Relaxed structures from a DFT study of these cases:
- the reaction O-H* + Ru(EtCp)2 → O-Ru(EtCp)* + EtCpH (Ru(EtCp)2 = bis(ethylcyclopentadienyl)ruthenium) at a full inhibitor layer of butanethiol (bound by BuSH + OH* → C4H9S* + H2O; 3.0 per nm²), less one molecule per cell, on hydroxylated monoclinic ZrO2(-111), with 4.5 bridging OH per nm²
- bis(ethylcyclopentadienyl)ruthenium adsorbed on a full inhibitor layer of butanethiol (bound by BuSH + OH* → C4H9S* + H2O; 3.0 per nm²), less one molecule per cell, on hydroxylated monoclinic ZrO2(-111), with 4.5 bridging OH per nm²
- the reaction [C4H9S]* + Ru(EtCp)2 → EtCp* + [C4H9S]Ru(EtCp)* (Ru(EtCp)2 = bis(ethylcyclopentadienyl)ruthenium) at a full inhibitor layer of butanethiol (bound by BuSH + OH* → C4H9S* + H2O; 3.0 per nm²), less one molecule per cell, on hydroxylated monoclinic ZrO2(-111), with 4.5 bridging OH per nm²
- the reaction [C4H9S]* + Ru(EtCp)2 → EtCp* + [C4H9S]Ru(EtCp) (Ru(EtCp)2 = bis(ethylcyclopentadienyl)ruthenium) at a full inhibitor layer of butanethiol (bound by BuSH + OH* → C4H9S* + H2O; 3.0 per nm²) on hydroxylated monoclinic ZrO2(-111), with 4.5 bridging OH per nm²
- the reaction O-H* + Ru(EtCp)2 → O-Ru(EtCp)* + EtCpH (Ru(EtCp)2 = bis(ethylcyclopentadienyl)ruthenium) at a full inhibitor layer of butanethiol (bound by BuSH + OH* → C4H9S* + H2O; 3.0 per nm²) on hydroxylated monoclinic ZrO2(-111), with 4.5 bridging OH per nm²
- bis(ethylcyclopentadienyl)ruthenium adsorbed on a full inhibitor layer of butanethiol (bound by BuSH + OH* → C4H9S* + H2O; 3.0 per nm²) on hydroxylated monoclinic ZrO2(-111), with 4.5 bridging OH per nm²

They can include metastable forms and reference structures, such as a clean host or a free molecule. Learned potentials proposed many of the starting structures, and made any amorphous part.

A slab (C30H62O74RuS4Zr36), relaxed in r2SCAN+rVV10 with the first 45 atoms held:
207
Lattice="11.9703 0 0 -4.9808 11.1149 0 0 0 32.5" pbc="T T F"
H 0.136 2.003 6.001
H 6.455 5.707 6.001
H 0.808 9.414 6
H 7.439 2.711 6.131
H 1.79 6.416 6.131
H -3.862 10.115 6.135
O -0.314 2.757 6.399
O 6.005 6.461 6.4
O 0.357 10.167 6.4
O 7.946 3.331 6.665
O 2.297 7.037 6.664
O -3.355 10.739 6.665
O 10.665 0.424 7.316
O 5.014 4.129 7.315
O -0.636 7.834 7.316
O 4.149 0.677 7.63
O 8.146 0.699 7.563
Zr 9.684 2.355 7.648
O -1.501 4.382 7.631
O 2.496 4.404 7.561
Zr 4.033 6.059 7.648
O -3.155 8.109 7.562
O 4.819 8.087 7.63
Zr -1.617 9.764 7.648
Zr 3.741 2.632 8.046
Zr -1.91 6.337 8.046
Zr 4.411 10.042 8.046
Zr 6.226 0.108 8.101
Zr 0.575 3.813 8.1
Zr 6.894 7.518 8.101
O 1.751 2.014 8.175
O 8.07 5.719 8.178
O 2.42 9.424 8.178
Zr 0.501 0.4 8.405
Zr 6.821 4.106 8.405
Zr 1.17 7.811 8.405
O 5.89 2.14 8.743
O 0.24 5.845 8.743
O 6.559 9.55 8.743
O -0.659 2.231 9.026
O 5.661 5.936 9.027
O 0.01 9.641 9.027
O 8.57 3.07 9.241
O 2.919 6.775 9.241
O -2.731 10.48 9.241
O 3.801 3.001 9.993
O -1.859 6.722 9.979
O 4.458 10.415 9.991
O 6.683 0.189 10.329
O 1.027 3.881 10.306
O 7.345 7.592 10.302
O 0.244 0.32 10.542
O 6.567 4.013 10.541
O 0.912 7.734 10.539
Zr -0.094 5.737 10.845
Zr 6.223 9.438 10.845
Zr 5.558 2.032 10.86
O -1.402 4.169 11.05
O 4.255 0.467 11.068
Zr 6.053 6.028 11.135
O 4.919 7.868 11.052
Zr -0.271 2.33 11.17
Zr 0.397 9.744 11.181
Zr 8.627 3.544 11.262
Zr 2.964 7.243 11.263
Zr -2.686 10.967 11.267
O 9.734 1.723 11.408
O 4.102 5.43 11.416
O -1.554 9.155 11.428
Zr 8.429 0.148 11.597
Zr 2.776 3.864 11.578
Zr -2.876 7.578 11.571
O 1.799 1.872 11.894
O 8.115 5.566 11.88
O 2.46 9.259 11.897
O 1.649 5.691 12.048
O 7.305 1.989 12.119
O -4.002 9.408 12.062
O -1.106 6.657 12.413
O 5.216 10.317 12.446
O 4.573 2.936 12.463
O -0.227 2.755 13.183
O 6.122 6.496 13.157
O 0.48 10.222 13.232
O 8.962 3.655 13.446
O 3.305 7.315 13.461
O -2.364 11.073 13.455
O 8.091 0.011 13.714
O 2.473 3.771 13.677
O -3.207 7.461 13.67
Zr 7.871 5.466 14.037
Zr 2.227 9.133 14.048
Zr 1.499 1.781 14.051
Zr 7.755 2.059 14.322
O 0.93 7.574 14.325
Zr -3.553 9.48 14.33
O 0.245 0.183 14.352
Zr 4.577 3.317 14.415
O 6.587 3.888 14.378
Zr 2.058 5.735 14.353
Zr -1.085 7.006 14.367
Zr 5.246 10.672 14.4
O 0.07 5.173 14.545
O 5.807 1.478 14.742
Zr 5.085 7.26 14.677
O 6.467 8.869 14.675
Zr -0.64 11.038 14.738
O 9.81 1.538 14.766
Zr -1.302 3.604 14.765
O -1.485 8.998 14.794
O 4.162 5.322 14.931
O 3.316 1.793 15.115
O -2.345 5.507 15.123
O 4.003 9.093 15.138
O 0.456 2.731 15.731
O 6.757 6.351 15.732
H 0.991 3.363 16.244
H 7.29 6.94 16.278
S 0.978 9.806 16.373
H 7.544 0.507 16.672
S 8.798 2.917 16.668
S -2.978 10.121 16.746
H 5.83 10.32 16.741
H 0.206 7.217 16.84
S 2.098 5.748 16.883
H 0.567 0.933 16.983
H 7.079 4.561 17.121
H -0.295 5.524 17.12
H 5.858 2.212 17.278
C 2.085 10.894 17.33
C 0.429 6.296 17.4
C 0.692 0.008 17.546
H 4.527 1.085 17.493
H 9.105 5.872 17.617
C 7.877 4.102 17.709
H 4.393 8.435 17.675
H 2.87 10.241 17.715
C 6.33 10.444 17.714
H 6.952 8.4 17.751
C 5.365 1.565 18.013
H 10.663 0.006 18.287
C 8.735 5.169 18.372
C 6.356 9.074 18.374
H 1.075 0.276 18.533
C 6.365 0.51 18.466
H 7.407 3.49 18.483
H 1.973 2.668 18.557
C 4.966 8.498 18.607
H -0.658 2.2 18.846
H 4.242 3.254 18.785
H 9.624 4.71 18.822
H 1.375 8.45 18.789
C 0.306 6.592 18.888
H 7.023 6.314 18.982
H -0.696 7.007 19.045
H 5.006 7.495 19.037
H 7.149 0.997 19.06
H 0.893 10.901 19.127
C 4.82 2.405 19.159
H 4.389 9.127 19.291
H 6.901 9.146 19.32
C 1.37 2.958 19.405
C 7.934 5.91 19.44
H 2.329 7.11 19.39
C 1.337 7.569 19.437
H -2.93 7.774 19.388
H 0.352 5.655 19.451
C -0.025 2.702 19.563
H 9.125 2.346 19.656
H 4.163 1.821 19.809
H 5.632 2.806 19.774
C 8.71 7.029 20.118
H -2.874 10.289 20.117
H 7.592 5.186 20.19
C 1.821 3.67 20.556
H -2.369 6.643 20.621
C 9.22 2.206 20.736
H 2.827 4.021 20.732
C -0.451 3.25 20.817
H 9.633 1.207 20.9
H 8.104 7.544 20.867
C 1.015 7.984 20.866
H 0.045 8.487 20.92
C -3.184 10.772 21.033
Ru 1.075 1.723 21.19
H 8.218 2.242 21.168
H 9.686 4.261 21.162
H 6.592 10.308 21.163
H 1.768 8.666 21.268
C 10.12 3.271 21.35
C 0.701 3.848 21.426
H 0.97 7.112 21.524
C -4.502 10.778 21.588
H 3.701 0.559 21.789
C 2.643 0.386 21.92
H 10.147 3.159 22.438
H 0.714 4.356 22.38
C 0.504 0.386 22.824
C 1.851 0.833 23.02
H 10.403 0.665 23.184
C 11.323 0.558 23.766
H 2.209 1.413 23.856
H -0.324 2.661 24.168
H 6.225 10.75 24.348
C -0.493 1.735 24.721
H 10.586 1.857 25.337
H 0.354 1.59 25.392

A slab (C30H62O74RuS4Zr36), relaxed in r2SCAN+rVV10 with the first 45 atoms held:
207
Lattice="11.9703 0 0 -4.9808 11.1149 0 0 0 32.5" pbc="T T F"
H 0.136 2.003 6.001
H 6.455 5.707 6.001
H 0.808 9.414 6
H 7.439 2.711 6.131
H 1.79 6.416 6.131
H -3.862 10.115 6.135
O -0.314 2.757 6.399
O 6.005 6.461 6.4
O 0.357 10.167 6.4
O 7.946 3.331 6.665
O 2.297 7.037 6.664
O -3.355 10.739 6.665
O 10.665 0.424 7.316
O 5.014 4.129 7.315
O -0.636 7.834 7.316
O 4.149 0.677 7.63
O 8.146 0.699 7.563
Zr 9.684 2.355 7.648
O -1.501 4.382 7.631
O 2.496 4.404 7.561
Zr 4.033 6.059 7.648
O -3.155 8.109 7.562
O 4.819 8.087 7.63
Zr -1.617 9.764 7.648
Zr 3.741 2.632 8.046
Zr -1.91 6.337 8.046
Zr 4.411 10.042 8.046
Zr 6.226 0.108 8.101
Zr 0.575 3.813 8.1
Zr 6.894 7.518 8.101
O 1.751 2.014 8.175
O 8.07 5.719 8.178
O 2.42 9.424 8.178
Zr 0.501 0.4 8.405
Zr 6.821 4.106 8.405
Zr 1.17 7.811 8.405
O 5.89 2.14 8.743
O 0.24 5.845 8.743
O 6.559 9.55 8.743
O -0.659 2.231 9.026
O 5.661 5.936 9.027
O 0.01 9.641 9.027
O 8.57 3.07 9.241
O 2.919 6.775 9.241
O -2.731 10.48 9.241
O 3.8 2.999 9.993
O -1.859 6.72 9.979
O 4.457 10.413 9.991
O 6.682 0.188 10.33
O 1.027 3.881 10.306
O 7.344 7.592 10.303
O 0.243 0.32 10.542
O 6.567 4.012 10.541
O 0.912 7.733 10.539
Zr -0.094 5.736 10.845
Zr 6.222 9.438 10.845
Zr 5.558 2.032 10.86
O 4.255 0.467 11.071
O -1.402 4.169 11.052
Zr 6.053 6.027 11.135
O 4.919 7.868 11.055
Zr -0.272 2.329 11.169
Zr 0.397 9.743 11.183
Zr 8.627 3.544 11.262
Zr 2.964 7.242 11.264
Zr -2.686 10.966 11.266
O 9.734 1.722 11.406
O 4.1 5.43 11.413
O -1.555 9.154 11.425
Zr 8.429 0.147 11.599
Zr 2.775 3.864 11.578
Zr -2.876 7.577 11.571
O 1.799 1.871 11.893
O 8.114 5.565 11.88
O 2.459 9.257 11.9
O 1.648 5.691 12.05
O 7.305 1.989 12.119
O -4.002 9.407 12.062
O -1.102 6.661 12.413
O 5.214 10.319 12.445
O 4.575 2.941 12.462
O -0.229 2.752 13.182
O 6.118 6.486 13.158
O 0.477 10.212 13.236
O 8.959 3.653 13.446
O 3.3 7.312 13.464
O -2.366 11.069 13.455
O 8.088 0.009 13.716
O 2.471 3.77 13.677
O -3.209 7.458 13.669
Zr 7.869 5.464 14.039
Zr 1.496 1.778 14.05
Zr 2.224 9.132 14.054
Zr 7.754 2.058 14.323
O 0.932 7.571 14.35
Zr -3.554 9.478 14.326
O 0.244 0.18 14.352
Zr 4.576 3.313 14.416
O 6.586 3.886 14.387
Zr 2.057 5.731 14.358
Zr -1.085 7.004 14.367
Zr 5.243 10.671 14.4
O 0.068 5.171 14.542
O 5.803 1.473 14.726
Zr 5.085 7.257 14.677
O 6.464 8.864 14.657
Zr -0.644 11.034 14.74
O 9.81 1.536 14.763
Zr -1.303 3.601 14.765
O -1.488 8.995 14.791
O 4.159 5.321 14.935
O 3.314 1.791 15.108
O -2.345 5.506 15.122
O 4.003 9.089 15.139
O 0.459 2.733 15.729
O 6.758 6.359 15.735
H 0.998 3.376 16.225
H 7.291 6.955 16.276
S 0.974 9.809 16.384
H 7.547 0.505 16.692
S 8.8 2.911 16.668
S -2.976 10.114 16.749
H 5.934 10.203 16.674
S 2.086 5.696 16.894
H 0.195 7.173 16.904
H 0.598 0.945 17.014
H 7.06 4.53 17.119
H -0.307 5.475 17.137
H 5.849 2.246 17.195
H 4.509 1.126 17.388
C 0.422 6.235 17.434
C 2.053 10.917 17.352
C 0.697 0.004 17.555
H 9.096 5.864 17.574
C 7.872 4.094 17.704
H 4.427 8.393 17.705
C 6.328 10.444 17.672
H 2.816 10.265 17.783
C 5.326 1.621 17.927
H 6.985 8.432 17.954
H 10.601 0.042 18.114
C 8.713 5.186 18.345
C 6.303 0.574 18.444
H 7.419 3.483 18.49
C 6.329 9.146 18.462
H 1.067 0.231 18.558
H 4.139 3.311 18.592
H 1.73 2.643 18.694
C 4.943 8.551 18.659
H 9.592 4.746 18.831
H 6.997 6.364 18.87
C 0.317 6.484 18.932
H 1.219 8.43 18.88
C 4.726 2.493 19.02
H 7.073 1.072 19.05
H -0.704 6.828 19.13
H 0.803 10.987 19.109
H 4.983 7.59 19.175
H 2.32 7.145 19.337
H -2.947 7.806 19.326
H 4.31 9.216 19.254
H -0.726 1.754 19.378
C 7.884 5.958 19.368
H 6.801 9.333 19.432
H 0.441 5.536 19.468
C 1.299 7.514 19.476
C 1.231 2.812 19.637
H 5.505 2.94 19.646
H 4.061 1.921 19.67
C -0.065 2.337 20.002
H -2.44 10.264 20.042
H 7.506 5.255 20.12
C 8.655 7.076 20.053
H 8.983 3.21 20.503
H -2.45 6.682 20.594
C 1.748 3.564 20.735
H 2.705 4.064 20.764
H 8.033 7.609 20.774
C 1.044 7.82 20.945
C -2.648 10.672 21.021
H 0.045 8.24 21.094
C -0.36 2.786 21.33
H 1.768 8.537 21.339
Ru 1.405 1.508 21.389
H 4.218 0.655 21.527
H 1.112 6.911 21.549
H 7.247 9.939 21.47
C 9.191 3.426 21.554
H 9.45 4.484 21.63
C 3.221 0.352 21.806
C 0.766 3.554 21.773
C -3.851 10.498 21.775
H 10.048 1.492 21.958
C 10.33 2.544 22.065
H 8.274 3.256 22.123
H 0.854 4.04 22.734
C 1.266 0.066 23.026
C 2.566 0.668 23.034
H 10.488 2.717 23.133
H 11.226 0.066 23.694
H 2.982 1.262 23.833
C 0.259 0.073 24.133
H 0.378 2.193 24.543
H 7.337 10.251 24.696
C 0.402 1.249 25.09
H 1.346 1.204 25.635
H -0.403 1.255 25.826

A slab (C30H62O74RuS4Zr36), relaxed in r2SCAN+rVV10 with the first 45 atoms held:
207
Lattice="11.9703 0 0 -4.9808 11.1149 0 0 0 32.5" pbc="T T F"
H 0.136 2.003 6.001
H 6.455 5.707 6.001
H 0.808 9.414 6
H 7.439 2.711 6.131
H 1.79 6.416 6.131
H -3.862 10.115 6.135
O -0.314 2.757 6.399
O 6.005 6.461 6.4
O 0.357 10.167 6.4
O 7.946 3.331 6.665
O 2.297 7.037 6.664
O -3.355 10.739 6.665
O 10.665 0.424 7.316
O 5.014 4.129 7.315
O -0.636 7.834 7.316
O 4.149 0.677 7.63
O 8.146 0.699 7.563
Zr 9.684 2.355 7.648
O -1.501 4.382 7.631
O 2.496 4.404 7.561
Zr 4.033 6.059 7.648
O -3.155 8.109 7.562
O 4.819 8.087 7.63
Zr -1.617 9.764 7.648
Zr 3.741 2.632 8.046
Zr -1.91 6.337 8.046
Zr 4.411 10.042 8.046
Zr 6.226 0.108 8.101
Zr 0.575 3.813 8.1
Zr 6.894 7.518 8.101
O 1.751 2.014 8.175
O 8.07 5.719 8.178
O 2.42 9.424 8.178
Zr 0.501 0.4 8.405
Zr 6.821 4.106 8.405
Zr 1.17 7.811 8.405
O 5.89 2.14 8.743
O 0.24 5.845 8.743
O 6.559 9.55 8.743
O -0.659 2.231 9.026
O 5.661 5.936 9.027
O 0.01 9.641 9.027
O 8.57 3.07 9.241
O 2.919 6.775 9.241
O -2.731 10.48 9.241
O 3.801 3.002 9.993
O -1.859 6.722 9.979
O 4.458 10.415 9.991
O 6.682 0.189 10.329
O 1.028 3.881 10.306
O 7.345 7.593 10.302
O 0.244 0.32 10.542
O 6.566 4.012 10.541
O 0.913 7.734 10.539
Zr -0.094 5.736 10.844
Zr 6.222 9.438 10.844
Zr 5.558 2.032 10.861
O 4.918 7.868 11.05
O 4.254 0.467 11.064
O -1.402 4.17 11.052
Zr 6.053 6.027 11.134
Zr -0.271 2.33 11.169
Zr 0.396 9.746 11.184
Zr 8.626 3.542 11.263
Zr 2.964 7.243 11.264
Zr -2.686 10.968 11.266
O 9.734 1.722 11.407
O 4.102 5.43 11.418
O -1.555 9.156 11.427
Zr 8.428 0.149 11.599
Zr 2.776 3.863 11.579
Zr -2.875 7.578 11.569
O 1.799 1.873 11.893
O 8.115 5.566 11.877
O 2.458 9.26 11.899
O 1.65 5.691 12.048
O 7.303 1.987 12.121
O -4.002 9.408 12.063
O -1.102 6.664 12.409
O 5.213 10.316 12.445
O 4.571 2.931 12.465
O -0.228 2.752 13.181
O 6.122 6.501 13.156
O 0.478 10.226 13.237
O 8.96 3.651 13.445
O 3.304 7.314 13.462
O -2.362 11.072 13.453
O 8.089 0.015 13.716
O 2.474 3.771 13.679
O -3.207 7.46 13.666
Zr 7.872 5.463 14.033
Zr 1.499 1.781 14.052
Zr 2.227 9.137 14.05
O 0.248 0.184 14.345
Zr 7.751 2.056 14.331
Zr -3.553 9.478 14.322
Zr 4.575 3.315 14.419
O 6.583 3.888 14.362
Zr 2.058 5.736 14.354
Zr -1.083 7.002 14.364
O 0.933 7.579 14.351
Zr 5.25 10.673 14.399
O 0.068 5.171 14.522
Zr 5.088 7.26 14.678
O 6.471 8.873 14.682
Zr -0.652 11.026 14.75
O 5.794 1.492 14.773
O 9.813 1.539 14.765
Zr -1.303 3.602 14.76
O -1.483 8.995 14.787
O 4.159 5.327 14.94
O 3.312 1.788 15.12
O -2.344 5.506 15.12
O 4.009 9.092 15.131
O 0.455 2.738 15.73
O 6.761 6.343 15.725
H 0.993 3.384 16.225
H 7.303 6.908 16.288
S 1.029 9.838 16.382
S 8.781 2.911 16.663
S -2.942 10.125 16.731
H 5.811 10.607 16.762
H 6.779 0.945 16.869
S 2.054 5.701 16.886
H 0.15 7.159 16.855
H 0.69 0.988 17.038
H 3.109 10.88 16.975
H 7.025 4.522 17.091
H -0.343 5.453 17.059
C 2.067 11.075 17.243
C 0.37 6.218 17.384
H 6.751 8.465 17.416
C 0.768 0.036 17.562
H 9.054 5.835 17.606
H 4.671 1.441 17.733
C 7.818 4.074 17.692
H 4.221 8.77 17.689
C 6.369 10.54 17.712
C 6.315 9.1 18.192
H 10.781 0.067 18.399
C 8.654 5.152 18.365
H 2.052 2.751 18.534
H 7.343 3.449 18.455
C 4.905 8.636 18.533
H 1.161 0.248 18.558
C 4.794 1.384 18.82
H -0.582 2.278 18.811
H 4.88 7.58 18.812
H 1.182 8.353 18.815
C 1.904 11.028 18.757
H 9.527 4.698 18.851
H 6.951 6.35 18.898
C 0.211 6.454 18.878
H -0.135 10.351 18.883
H -0.812 6.816 19.034
H 5.388 2.248 19.134
H 6.974 8.989 19.058
H 2.319 10.093 19.141
C 5.449 0.077 19.246
H 7.506 0.723 19.161
H 3.801 1.48 19.264
C 1.451 3.003 19.394
H 0.296 5.505 19.411
C 7.831 5.925 19.394
H 2.199 7.062 19.416
H -2.97 7.753 19.369
H 4.5 9.209 19.373
C 0.054 2.751 19.545
C 1.184 7.469 19.458
H 9.184 2.446 19.626
H 7.443 5.219 20.138
C 8.615 7.028 20.091
H -2.527 10.406 20.073
H 5.449 0.005 20.338
C 1.909 3.67 20.57
H -2.5 6.62 20.636
C 9.294 2.243 20.693
H 9.706 1.235 20.791
C -0.367 3.258 20.818
H 2.919 4.003 20.758
H 7.995 7.571 20.808
H 6.836 10.227 20.804
C 0.829 7.857 20.886
H -0.168 8.306 20.935
C -2.973 10.816 20.969
Ru 1.144 1.71 21.138
H 8.299 2.253 21.142
H 9.782 4.269 21.221
H 1.539 8.58 21.295
C 10.207 3.266 21.358
C 0.79 3.825 21.448
C -4.346 10.717 21.358
H 0.83 6.981 21.54
C 2.696 0.428 21.988
H 3.745 0.68 21.987
H 10.24 3.099 22.439
H 0.806 4.289 22.424
C 0.465 0.261 22.619
H 10.317 0.345 22.788
C 1.749 0.768 23.001
C 11.191 0.3 23.444
H 6.083 9.274 23.78
H 1.957 1.326 23.904
H 11.182 1.216 24.042
C 6.1 10.196 24.363
H 6.953 10.144 25.042
H 5.188 10.236 24.962

A slab (C16H44O74S4Zr36), relaxed in r2SCAN+rVV10 with the first 45 atoms held:
174
Lattice="11.9703 0 0 -4.9808 11.1149 0 0 0 30" pbc="T T F"
H 0.136 2.003 6.001
H 6.455 5.707 6.001
H 0.808 9.414 6
H 7.439 2.711 6.131
H 1.79 6.416 6.131
H -3.862 10.115 6.135
O -0.314 2.757 6.399
O 6.005 6.461 6.4
O 0.357 10.167 6.4
O 7.946 3.331 6.665
O 2.297 7.037 6.664
O -3.355 10.739 6.665
O 10.665 0.424 7.316
O 5.014 4.129 7.315
O -0.636 7.834 7.316
O 4.149 0.677 7.63
O 8.146 0.699 7.563
Zr 9.684 2.355 7.648
O -1.501 4.382 7.631
O 2.496 4.404 7.561
Zr 4.033 6.059 7.648
O -3.155 8.109 7.562
O 4.819 8.087 7.63
Zr -1.617 9.764 7.648
Zr 3.741 2.632 8.046
Zr -1.91 6.337 8.046
Zr 4.411 10.042 8.046
Zr 6.226 0.108 8.101
Zr 0.575 3.813 8.1
Zr 6.894 7.518 8.101
O 1.751 2.014 8.175
O 8.07 5.719 8.178
O 2.42 9.424 8.178
Zr 0.501 0.4 8.405
Zr 6.821 4.106 8.405
Zr 1.17 7.811 8.405
O 5.89 2.14 8.743
O 0.24 5.845 8.743
O 6.559 9.55 8.743
O -0.659 2.231 9.026
O 5.661 5.936 9.027
O 0.01 9.641 9.027
O 8.57 3.07 9.241
O 2.919 6.775 9.241
O -2.731 10.48 9.241
O 3.802 3.002 9.992
O -1.859 6.72 9.979
O 4.46 10.415 9.993
O 6.683 0.189 10.331
O 1.027 3.883 10.304
O 7.345 7.595 10.304
O 0.243 0.318 10.543
O 6.566 4.012 10.541
O 0.912 7.734 10.541
Zr -0.093 5.735 10.841
Zr 6.221 9.439 10.845
Zr 5.559 2.032 10.859
O -1.403 4.168 11.046
O 4.918 7.869 11.046
O 4.255 0.467 11.064
Zr 6.052 6.028 11.134
Zr -0.273 2.33 11.168
Zr 0.396 9.746 11.191
Zr 8.626 3.542 11.262
Zr 2.963 7.245 11.264
Zr -2.684 10.968 11.265
O 9.734 1.72 11.409
O 4.102 5.432 11.418
O -1.558 9.153 11.424
Zr 8.428 0.146 11.601
Zr 2.776 3.865 11.576
Zr -2.876 7.575 11.57
O 1.797 1.875 11.888
O 8.112 5.564 11.879
O 2.461 9.261 11.896
O 1.648 5.691 12.049
O 7.304 1.988 12.119
O -4.002 9.409 12.072
O -1.106 6.65 12.41
O 4.571 2.934 12.462
O 5.216 10.31 12.454
O -0.229 2.76 13.18
O 6.126 6.514 13.154
O 0.476 10.213 13.242
O 8.96 3.653 13.446
O -2.358 11.078 13.447
O 3.302 7.318 13.462
O 8.09 0.013 13.716
O 2.472 3.774 13.674
O -3.214 7.455 13.666
Zr 1.498 1.783 14.044
Zr 7.87 5.466 14.036
Zr 2.223 9.136 14.051
O 0.251 0.183 14.345
Zr 7.748 2.057 14.325
O 0.933 7.568 14.343
Zr -3.547 9.482 14.311
Zr 4.575 3.315 14.413
O 6.583 3.891 14.368
Zr 2.061 5.736 14.352
Zr -1.082 6.995 14.359
Zr 5.25 10.674 14.407
O 0.072 5.17 14.56
Zr 5.088 7.262 14.677
O 6.484 8.879 14.718
O 5.798 1.482 14.756
O 9.812 1.538 14.766
Zr -1.306 3.598 14.766
O -1.484 8.982 14.752
Zr -0.659 11.037 14.768
O 4.169 5.329 14.919
O 3.307 1.801 15.111
O -2.346 5.503 15.125
O 4.011 9.094 15.135
O 0.454 2.732 15.727
O 6.757 6.356 15.734
H 1.004 3.379 16.205
H 7.286 6.966 16.262
S 0.995 9.782 16.367
H 7.478 0.545 16.704
S 8.765 2.9 16.663
S -2.78 10.182 16.69
H 6.213 10.557 16.766
S 2.143 5.69 16.882
H 0.214 7.122 16.99
H 1.026 1.134 17.123
H 7.047 4.553 17.083
H -0.23 5.415 17.241
C 2.047 10.903 17.347
H 5.637 2.171 17.35
H 4.434 0.895 17.467
C 0.497 6.191 17.501
C 1.061 0.164 17.614
H 9.164 5.747 17.631
C 7.816 4.073 17.691
H 4.683 8.718 17.69
H 2.855 10.28 17.733
C 6.64 10.723 17.766
C 5.196 1.44 18.038
H 7.203 8.679 18.047
H 10.992 0.372 18.239
H 7.312 3.458 18.442
C 8.677 5.117 18.384
C 6.279 0.469 18.485
C 6.56 9.416 18.54
H 1.509 0.3 18.602
C 5.144 8.874 18.671
H 3.748 2.844 18.841
H 7.042 6.457 18.766
H 1.231 8.434 18.837
H 9.482 4.621 18.94
C 0.487 6.435 19.004
H 7.025 1.01 19.084
H 0.86 10.824 19.143
C 4.515 2.153 19.196
H 5.124 7.922 19.204
H 4.504 9.571 19.219
C 7.847 5.976 19.333
H -0.539 6.689 19.292
H 2.456 7.257 19.254
H -2.809 7.704 19.354
H 0.74 5.504 19.526
C 1.422 7.551 19.455
H 6.995 9.571 19.533
H 5.235 2.729 19.784
H 4.039 1.436 19.87
H 7.35 5.326 20.062
C 8.673 7.027 20.06
H -2.518 6.557 20.666
H 8.054 7.631 20.726
C 1.247 7.897 20.926
H 0.232 8.25 21.128
H 1.94 8.681 21.239
H 1.425 7.025 21.561
